Relaxed structures from a DFT study of these cases:
- solid Gd(iPr-guan)3; molecular crystal, 2 formula units per primitive cell
- gaseous Gd(iPr-guan)3; 2 formula units per primitive cell

They can include metastable forms, forms that only their symmetry keeps from distorting, and reference structures, such as a clean host or a free molecule. Many lattices were held, and may come from another functional.

The crystal (GdC27H60N9), relaxed in rev-vdW-DF2 with the lattice free:
{"group": "P-1", "cell": {"a": 10.528, "b": 11.237, "c": 15.931, "alpha": 90.9, "beta": 95.7, "gamma": 115.2}, "sites": [["C", "2i", 0.0015, 0.626, 0.6978], ["C", "2i", 0.0429, 0.3405, 0.1573], ["C", "2i", 0.0509, 0.0764, 0.2008], ["C", "2i", 0.0551, 0.9669, 0.145], ["C", "2i", 0.0951, 0.376, 0.569], ["C", "2i", 0.1182, 0.079, 0.2912], ["C", "2i", 0.1274, 0.8478, 0.7709], ["C", "2i", 0.1368, 0.9566, 0.5344], ["C", "2i", 0.1391, 0.3979, 0.8088], ["C", "2i", 0.1901, 0.7209, 0.0818], ["C", "2i", 0.2387, 0.2643, 0.6326], ["C", "2i", 0.2424, 0.1008, 0.5301], ["C", "2i", 0.2505, 0.4132, 0.7499], ["C", "2i", 0.2831, 0.8169, 0.3105], ["C", "2i", 0.2897, 0.5886, 0.0146], ["C", "2i", 0.3035, 0.3919, 0.5049], ["C", "2i", 0.3202, 0.7163, 0.2655], ["C", "2i", 0.3255, 0.8031, 0.7369], ["C", "2i", 0.3335, 0.2548, 0.0158], ["C", "2i", 0.3353, 0.035, 0.9856], ["C", "2i", 0.3596, 0.7852, 0.6476], ["C", "2i", 0.3609, 0.6363, 0.3312], ["C", "2i", 0.3746, 0.1065, 0.4946], ["C", "2i", 0.3996, 0.4862, 0.7975], ["C", "2i", 0.4156, 0.1846, 0.9806], ["C", "2i", 0.4337, 0.7507, 0.1341], ["C", "2i", 0.4626, 0.8642, 0.7978], ["Gd", "2i", 0.3076, 0.1187, 0.7588], ["H", "2i", 0.0054, 0.2668, 0.1035], ["H", "2i", 0.0072, 0.1298, 0.8309], ["H", "2i", 0.0113, 0.9674, 0.0792], ["H", "2i", 0.0218, 0.5387, 0.7099], ["H", "2i", 0.026, 0.34, 0.5082], ["H", "2i", 0.0268, 0.4274, 0.1371], ["H", "2i", 0.0313, 0.3421, 0.7763], ["H", "2i", 0.0316, 0.3303, 0.6202], ["H", "2i", 0.0403, 0.9501, 0.5591], ["H", "2i", 0.0607, 0.984, 0.3191], ["H", "2i", 0.0637, 0.6794, 0.6479], ["H", "2i", 0.091, 0.6362, 0.0931], ["H", "2i", 0.1067, 0.9049, 0.471], ["H", "2i", 0.1118, 0.4093, 0.3256], ["H", "2i", 0.1147, 0.1579, 0.3316], ["H", "2i", 0.1165, 0.171, 0.1749], ["H", "2i", 0.1313, 0.4843, 0.5762], ["H", "2i", 0.1498, 0.4951, 0.8322], ["H", "2i", 0.1517, 0.3444, 0.8641], ["H", "2i", 0.1584, 0.3734, 0.1735], ["H", "2i", 0.1646, 0.9793, 0.1445], ["H", "2i", 0.1709, 0.7579, 0.0199], ["H", "2i", 0.184, 0.9059, 0.5768], ["H", "2i", 0.1916, 0.1472, 0.4862], ["H", "2i", 0.1923, 0.4973, 0.0189], ["H", "2i", 0.1979, 0.7683, 0.3506], ["H", "2i", 0.2151, 0.7995, 0.1308], ["H", "2i", 0.2256, 0.647, 0.2242], ["H", "2i", 0.2299, 0.0966, 0.2919], ["H", "2i", 0.23, 0.9976, 0.9487], ["H", "2i", 0.2311, 0.2253, 0.9765], ["H", "2i", 0.2415, 0.4755, 0.6987], ["H", "2i", 0.2491, 0.874, 0.2654], ["H", "2i", 0.2495, 0.3514, 0.4406], ["H", "2i", 0.2591, 0.7049, 0.7585], ["H", "2i", 0.2637, 0.7388, 0.6019], ["H", "2i", 0.28, 0.6242, 0.9508], ["H", "2i", 0.2813, 0.598, 0.376], ["H", "2i", 0.3124, 0.2295, 0.0811], ["H", "2i", 0.3221, 0.0096, 0.0517], ["H", "2i", 0.3421, 0.5005, 0.5062], ["H", "2i", 0.3464, 0.0533, 0.432], ["H", "2i", 0.3701, 0.5522, 0.3005], ["H", "2i", 0.3767, 0.887, 0.3517], ["H", "2i", 0.38, 0.5635, 0.0207], ["H", "2i", 0.3924, 0.3627, 0.0156], ["H", "2i", 0.3938, 0.9842, 0.9599], ["H", "2i", 0.3952, 0.3694, 0.5162], ["H", "2i", 0.414, 0.5808, 0.8278], ["H", "2i", 0.4177, 0.7234, 0.6473], ["H", "2i", 0.418, 0.4255, 0.8468], ["H", "2i", 0.4265, 0.8816, 0.6249], ["H", "2i", 0.4271, 0.0598, 0.5369], ["H", "2i", 0.4386, 0.8682, 0.8632], ["H", "2i", 0.452, 0.2085, 0.4882], ["H", "2i", 0.4637, 0.6992, 0.3673], ["H", "2i", 0.4721, 0.0341, 0.218], ["H", "2i", 0.4752, 0.1936, 0.2051], ["H", "2i", 0.4803, 0.5072, 0.7537], ["H", "2i", 0.4825, 0.7838, 0.9792], ["N", "2i", 0.0371, 0.7138, 0.7728], ["N", "2i", 0.0962, 0.9439, 0.8003], ["N", "2i", 0.2119, 0.34, 0.5702], ["N", "2i", 0.228, 0.2834, 0.7148], ["N", "2i", 0.2515, 0.8876, 0.7391], ["N", "2i", 0.2782, 0.1689, 0.6141], ["N", "2i", 0.3067, 0.6845, 0.0815], ["N", "2i", 0.4375, 0.7841, 0.2161], ["N", "2i", 0.4393, 0.2167, 0.8932]]}

A free molecule (27 C, 1 Gd, 60 H and 9 N atoms), relaxed in rev-vdW-DF2:
97
pbc="F F F"
H -3.584 2.023 -2.467
H -4.821 0.95 -3.192
H -3.647 1.8 -4.239
H -2.177 -1.614 -3.959
H -2.692 -0.417 -5.188
H -3.913 -1.263 -4.195
H 2.249 3.562 2.296
H 2.858 4.94 1.327
H 4.006 3.776 2.05
H 3.754 2.598 -1.477
H 3.872 4.308 -0.975
H 4.97 3.093 -0.259
H -2.045 -2.719 3.383
H -1.003 -3.375 4.684
H -1.668 -4.465 3.433
H 1.351 -4.156 3.925
H 0.687 -5.192 2.628
H 1.803 -3.85 2.224
H -3.942 2.35 -0.026
H -3.328 1.478 1.4
H -5.029 1.279 0.906
H -3.481 -1.956 -0.226
H -4.706 -1.233 0.854
H -2.964 -1.113 1.261
H 0.263 -2.088 -4.078
H 1.664 -1.36 -3.255
H 1.375 -1.02 -4.981
H 0.285 2.182 -3.339
H 1.446 1.465 -4.49
H 1.649 1.206 -2.727
H 2.866 -1.544 1.007
H 4.615 -1.236 1.254
H 3.4 -0.231 2.092
H 4.037 0.224 -2.171
H 5.042 -0.909 -1.222
H 3.334 -1.293 -1.558
H -0.204 3.71 2.694
H -1.601 3.071 1.794
H -1.235 4.815 1.741
H -0.071 3.647 -1.638
H -1.219 4.721 -0.79
H -1.496 2.95 -0.82
H -2.615 -0.325 3.757
H -1.833 1.186 3.232
H -1.714 0.672 4.935
H 1.713 -0.132 3.611
H 0.81 0.851 4.798
H 0.779 1.286 3.059
H -1.847 -3.511 -0.501
H -0.947 -4.567 -1.625
H -0.834 -2.785 -1.779
H 1.763 -3.083 -1.614
H 2.461 -3.87 -0.177
H 1.56 -4.838 -1.379
H -4.298 0.148 -1.192
H -0.715 0.208 -4.401
H 4.341 1.017 0.198
H 0.883 4.345 0.514
H -0.348 -1.3 4.255
H 0.138 -4.417 0.625
N -2.825 0.201 -3.151
N 2.944 3.021 0.401
N -0.119 -3.221 2.75
N -2.224 0.406 -0.836
N -0.608 -0.205 -2.323
N 2.268 0.794 -0.188
N 0.683 2.235 0.59
N -0.488 -0.92 2.174
N 0.369 -2.309 0.583
C -3.769 1.29 -3.262
C -2.899 -0.817 -4.176
C 3.012 3.87 1.57
C 3.937 3.26 -0.622
C -1.259 -3.45 3.609
C 0.979 -4.154 2.882
C -4 1.401 0.531
C -3.694 -1.101 0.435
C 0.882 -1.18 -4.01
C 0.91 1.299 -3.54
C 3.626 -0.758 1.152
C 4.034 -0.476 -1.321
C -0.785 3.81 1.764
C -0.725 3.735 -0.757
C -1.727 0.312 3.894
C 0.789 0.445 3.772
C -0.906 -3.62 -1.062
C 1.596 -3.868 -0.859
C -3.59 0.217 -0.347
C 0.04 0.035 -3.613
C 3.606 0.223 -0.029
C 0.093 3.573 0.533
C -0.442 -0.448 3.558
C 0.293 -3.6 -0.103
C -1.891 0.134 -2.109
C 1.97 2.022 0.269
C -0.079 -2.156 1.84
Gd 0 0 0
